Relaxed point defects in Li5Sr2Pd5 (Pmmm)

Each is one defect in a periodic cell, named by the atoms that it adds and removes. Nearby atoms may have rearranged, and its site needn't be the most stable one. Unless it was free, the lattice is the bulk crystal's, which may come from another functional.

One interstitial H atom (HLi20Pd20Sr8), relaxed in r2SCAN with the lattice free:
49
Lattice="-8.0659 -5.5718 0 -8.0659 5.5718 0 0 5.5719 -9.6411" pbc="T T T"
Li -14.112 5.565 -7.881
Li -10.097 5.565 -7.908
Li -6.046 5.565 -7.885
Li -1.996 5.565 -7.908
Pd -8.068 4.167 -7.273
Pd -4.025 4.167 -7.273
Pd -8.068 6.963 -7.273
Pd -4.025 6.963 -7.273
Pd -8.088 1.387 -7.22
Pd -12.071 4.171 -7.22
Pd -0.022 4.171 -7.22
Pd -12.071 6.959 -7.22
Li -14.112 2.782 -6.443
Li -10.079 2.779 -6.423
Li -6.046 2.777 -6.443
Li -2.013 2.779 -6.423
Sr -10.079 -0.007 -4.83
Sr -6.046 -0.007 -4.82
Pd -12.105 2.779 -4.83
Pd -8.053 2.779 -4.83
Pd -4.039 2.779 -4.83
Sr -10.079 5.565 -4.83
Sr -6.046 5.565 -4.84
Pd -8.053 8.351 -4.83
Li -14.112 2.777 -3.218
Li -10.079 2.779 -3.237
Li -6.046 2.782 -3.218
Li -2.013 2.779 -3.237
Pd -8.068 -1.405 -2.387
Pd -12.071 1.387 -2.441
Pd -8.068 1.392 -2.387
Pd -4.025 1.392 -2.387
Pd -12.09 4.167 -2.387
Pd -8.088 4.171 -2.441
Pd -4.005 4.171 -2.441
Pd -8.088 6.959 -2.441
Li -14.112 -0.007 -1.78
Li -10.097 -0.007 -1.753
Li -6.046 -0.007 -1.776
Li -1.996 -0.007 -1.753
Sr -6.046 -2.905 -0.01
Sr -10.079 -2.792 -0.01
Li -15.982 -0.007 -0.01
H -14.112 -0.007 -0.01
Li -12.242 -0.007 -0.01
Li -8.04 -0.007 -0.01
Li -4.053 -0.007 -0.01
Sr -10.079 2.779 -0.01
Sr -6.046 2.892 -0.01

One interstitial O atom (Li30OPd30Sr12), relaxed in r2SCAN with the lattice free:
73
Lattice="0 -5.5538 -9.6232 0 -0.0001 19.2464 -12.1927 0 0" pbc="T T T"
Pd -12.174 -4.181 -7.235
Pd -8.119 -4.181 -7.235
Pd -4.05 -4.192 -7.224
Pd -12.167 -2.802 -4.798
Pd -8.126 -2.802 -4.798
Pd -4.05 -2.802 -4.798
Li -10.147 -2.814 -3.188
Li -6.075 -2.782 -3.199
Li -2.026 -2.782 -3.199
Pd -8.049 -4.201 -2.463
Pd -0.052 -4.201 -2.463
Pd -4.05 -4.182 -2.354
Pd -12.174 -1.423 -2.362
Pd -8.119 -1.423 -2.362
Pd -4.05 -1.412 -2.373
Sr -10.147 -3.059 0.013
Sr -6.094 -2.796 0.013
Sr -2.007 -2.796 0.013
Li -12.17 -0.025 0.013
Li -8.123 -0.025 0.013
Li -4.05 -0.025 0.013
Li -10.147 -0.025 1.734
Li -6.091 -0.025 1.813
Li -2.01 -0.025 1.813
Pd -4.05 -4.182 2.381
Pd -12.174 -1.423 2.388
Pd -8.119 -1.423 2.388
Pd -4.05 -1.412 2.399
Pd -8.049 -4.201 2.489
Pd -0.052 -4.201 2.489
Li -10.147 -2.814 3.215
Li -6.075 -2.782 3.226
Li -2.026 -2.782 3.226
Pd -12.167 -2.802 4.825
Pd -8.126 -2.802 4.825
Pd -4.05 -2.802 4.825
Sr -10.147 -0.025 4.787
Sr -6.073 -0.025 4.851
Sr -2.027 -0.025 4.851
Li -10.147 -2.789 6.435
Li -6.075 -2.821 6.424
Li -2.026 -2.821 6.424
Pd -8.049 -1.402 7.16
Pd -0.052 -1.402 7.16
Pd -12.174 -4.181 7.261
Pd -8.119 -4.181 7.261
Pd -4.05 -4.192 7.25
Pd -4.05 -1.421 7.269
Li -10.147 -0.025 7.857
Li -6.084 -0.025 7.916
Li -2.016 -0.025 7.916
Sr -6.094 -2.807 9.636
Sr -2.007 -2.807 9.636
Sr -10.147 -2.545 9.636
Li -11.966 -0.025 9.636
O -10.147 -0.025 9.636
Li -8.327 -0.025 9.636
Li -4.05 -0.025 9.636
Li -10.147 -0.025 11.415
Li -6.084 -0.025 11.356
Li -2.016 -0.025 11.356
Pd -4.05 -1.421 12.004
Pd -8.049 -1.402 12.112
Pd -0.052 -1.402 12.112
Li -10.147 -2.789 12.838
Li -6.075 -2.821 12.849
Li -2.026 -2.821 12.849
Sr -6.073 -0.025 14.422
Sr -2.027 -0.025 14.422
Sr -10.147 -0.025 14.486
Li -10.147 -0.025 17.539
Li -6.091 -0.025 17.459
Li -2.01 -0.025 17.459

One interstitial N atom (Li30NPd30Sr12), relaxed in r2SCAN with the lattice free:
73
Lattice="0 -5.5419 -9.6775 0 -11.0839 0 -12.1804 0 0" pbc="T T T"
Li -10.148 -11.085 -7.954
Li -6.089 -11.085 -7.874
Li -2.027 -11.085 -7.874
Li -6.076 -5.543 -7.934
Li -2.04 -5.543 -7.934
Li -10.148 -5.543 -7.846
Pd -4.058 -15.232 -7.3
Pd -8.115 -12.475 -7.286
Pd -4.058 -12.473 -7.288
Pd -0.001 -12.475 -7.286
Pd -8.115 -9.695 -7.286
Pd -4.058 -9.697 -7.288
Pd -0.001 -9.695 -7.286
Pd -4.058 -6.938 -7.3
Pd -8.045 -6.916 -7.178
Pd -0.071 -6.916 -7.178
Pd -8.045 -4.169 -7.178
Pd -0.071 -4.169 -7.178
Li -10.148 -13.871 -6.459
Li -10.148 -8.298 -6.459
Li -6.076 -13.845 -6.446
Li -2.04 -13.845 -6.446
Li -6.076 -8.325 -6.446
Li -2.04 -8.325 -6.446
Sr -10.148 -11.085 -4.898
Sr -6.075 -5.543 -4.861
Sr -2.041 -5.543 -4.861
Sr -6.075 -11.085 -4.823
Sr -2.041 -11.085 -4.823
Pd -12.171 -8.314 -4.842
Pd -8.125 -8.314 -4.842
Pd -4.058 -8.314 -4.842
Sr -10.148 -5.543 -4.786
Pd -12.171 -2.772 -4.842
Pd -8.125 -2.772 -4.842
Pd -4.058 -2.772 -4.842
Li -10.148 -8.33 -3.225
Li -6.076 -8.303 -3.238
Li -2.04 -8.303 -3.238
Li -10.148 -2.756 -3.225
Li -6.076 -2.783 -3.238
Li -2.04 -2.783 -3.238
Pd -8.045 -12.458 -2.507
Pd -0.071 -12.458 -2.507
Pd -8.045 -9.711 -2.507
Pd -0.071 -9.711 -2.507
Pd -4.058 -9.69 -2.384
Pd -8.115 -6.933 -2.398
Pd -4.058 -6.931 -2.396
Pd -0.001 -6.933 -2.398
Pd -8.115 -4.153 -2.398
Pd -4.058 -4.155 -2.396
Pd -0.001 -4.153 -2.398
Pd -4.058 -1.396 -2.384
Li -10.148 -11.085 -1.838
Li -6.089 -5.543 -1.811
Li -2.027 -5.543 -1.811
Li -6.076 -11.085 -1.75
Li -2.04 -11.085 -1.75
Li -10.148 -5.543 -1.73
Sr -10.148 -8.588 -0.003
Sr -6.087 -8.31 -0.003
Sr -2.029 -8.31 -0.003
Li -8.117 -5.543 -0.003
Li -4.058 -5.543 -0.003
Li 0.001 -5.543 -0.003
Sr -6.087 -2.775 -0.003
Sr -2.029 -2.775 -0.003
Sr -10.148 -2.498 -0.003
Li -12.011 -0.001 -0.003
N -10.148 -0.001 -0.003
Li -8.285 -0.001 -0.003
Li -4.058 -0.001 -0.003

One interstitial B atom (BLi30Pd30Sr12), relaxed in r2SCAN with the lattice free:
73
Lattice="0 5.5059 -9.5825 0 -22.196 19.062 -12.2079 -11.0117 19.165" pbc="T T T"
Pd -0.024 4.111 -7.249
Pd -0.034 2.723 -4.807
Pd -0.002 -1.427 -2.424
Li -2.048 -0.03 -1.819
Sr -2.048 -2.803 -0.044
Li -2.048 -5.6 1.706
Pd -0.007 -6.98 2.301
Pd -4.073 -1.395 2.334
Pd -4.068 -4.186 2.353
Pd -0.029 -4.186 2.353
Li -6.119 -2.826 3.197
Li -2.048 -2.758 3.172
Pd -0.003 -8.35 4.731
Sr -2.048 -5.548 4.746
Pd -8.152 -2.785 4.746
Pd -4.063 -2.783 4.776
Li -2.048 -8.326 6.328
Pd -0.01 -12.518 7.114
Pd -4.054 -9.713 7.153
Pd -0.043 -9.713 7.153
Pd -4.095 -6.933 7.159
Li -2.048 -11.115 7.747
Li -6.107 -5.471 7.808
Sr -2.048 -13.891 9.49
Li -4.113 -11.106 9.514
Li -8.152 -5.513 9.542
Sr -5.997 -8.25 9.666
Li -2.048 -16.676 11.258
Li -6.125 -11.1 11.354
Pd -4.069 -15.25 11.837
Pd -0.028 -15.25 11.837
Pd -4.089 -12.486 11.884
Pd -8.152 -6.908 11.913
Pd -8.152 -9.707 11.959
Li -6.127 -13.892 12.717
Li -2.048 -13.852 12.721
Li -10.186 -8.332 12.779
Sr -2.048 -16.638 14.299
Pd -4.094 -13.856 14.314
Pd -8.152 -14.323 14.39
Sr -10.166 -11.083 14.375
Sr -6.139 -11.083 14.375
B -8.152 -15.899 15.699
Li -2.048 -19.422 15.874
Li -10.148 -13.901 15.957
Li -6.157 -13.901 15.957
Pd -4.075 -20.811 16.681
Pd -0.022 -20.811 16.681
Pd -4.087 -18.024 16.696
Pd -8.152 -12.265 16.78
Li -6.146 -16.526 17.243
Pd -8.152 -14.87 17.356
Li -10.198 -10.977 17.39
Li -4.047 -22.165 19.037
Li -0.05 -22.165 19.037
Sr -6.117 -19.381 19.069
Li -8.152 -16.613 19.213
Sr -10.307 -13.756 19.249
Li -6.119 -22.154 20.775
Li -10.18 -16.606 20.937
Pd -8.152 -20.805 21.393
Pd -8.152 -18.027 21.57
Li -10.178 -19.398 22.299
Sr -10.426 -22.251 23.718
Sr -5.879 -22.251 23.718
Li -10.19 -24.929 25.429
Li -6.115 -24.929 25.429
Pd -8.152 -23.315 25.99
Pd -8.152 -26.19 26.298
Li -10.159 -22.032 26.826
Sr -10.188 -24.887 28.652
Li -12.192 -22.117 28.679
Li -10.186 -27.66 30.357

One interstitial C atom (CLi30Pd30Sr12), relaxed in r2SCAN with the lattice free:
73
Lattice="0 -5.6096 -9.6635 0 -0.0002 19.3269 -12.1919 0 0" pbc="T T T"
Pd -12.19 -4.406 -7.477
Pd -8.1 -4.235 -7.259
Pd -4.088 -4.235 -7.259
Pd -8.113 -2.832 -4.812
Pd -4.074 -2.832 -4.812
Pd -12.19 -2.832 -4.514
Li -6.094 -2.832 -3.212
Li -10.095 -2.832 -3.106
Li -2.092 -2.832 -3.106
Pd -8.096 -4.236 -2.378
Pd -4.091 -4.236 -2.378
Pd -8.096 -1.428 -2.378
Pd -4.091 -1.428 -2.378
Pd -12.19 -4.235 -2.236
Pd -12.19 -1.429 -2.236
Li -12.19 -0.053 -0.053
Sr -10.182 -2.832 0.046
Sr -6.094 -2.832 0.013
Sr -2.005 -2.832 0.046
Li -8.097 -0.033 -0.006
Li -4.091 -0.033 -0.006
Li -10.087 -5.572 1.773
Li -2.101 -5.572 1.773
Li -10.087 -0.093 1.774
Li -2.101 -0.093 1.774
Li -6.094 -0.024 1.794
Pd -12.19 -4.199 2.391
Pd -8.094 -4.223 2.425
Pd -4.094 -4.223 2.425
Pd -12.19 -1.465 2.391
Pd -8.094 -1.441 2.425
Pd -4.094 -1.441 2.425
Li -10.151 -2.832 3.25
Li -2.037 -2.832 3.25
Li -6.094 -2.832 3.258
Pd -12.19 -2.832 4.832
Pd -8.124 -2.832 4.849
Pd -4.063 -2.832 4.849
Sr -10.148 -0.028 4.843
Sr -6.094 -0.019 4.838
Sr -2.039 -0.028 4.843
Li -10.172 -2.832 6.433
Li -6.094 -2.832 6.444
Li -2.015 -2.832 6.433
Pd -12.19 -4.233 7.257
Pd -8.124 -4.227 7.269
Pd -4.063 -4.227 7.269
Pd -12.19 -1.431 7.257
Pd -8.124 -1.438 7.269
Pd -4.063 -1.438 7.269
Li -10.144 -0.028 7.876
Li -6.094 -0.042 7.872
Li -2.044 -0.028 7.876
Sr -10.142 -2.832 9.626
Sr -2.046 -2.832 9.626
Li -12.19 -0.001 9.61
Sr -6.094 -2.832 9.667
Li -8.097 -0.021 9.658
Li -4.091 -0.021 9.658
Li -6.094 -0.031 11.458
Pd -12.19 -1.258 11.85
Pd -8.1 -1.429 12.068
Pd -4.088 -1.429 12.068
C -12.19 -2.832 12.922
Li -10.091 -2.832 12.882
Li -6.094 -2.832 12.898
Li -2.097 -2.832 12.882
Sr -10.148 -0.027 14.507
Sr -6.094 -0.036 14.502
Sr -2.039 -0.027 14.507
Li -10.144 -0.026 17.539
Li -6.094 -0.013 17.535
Li -2.044 -0.026 17.539
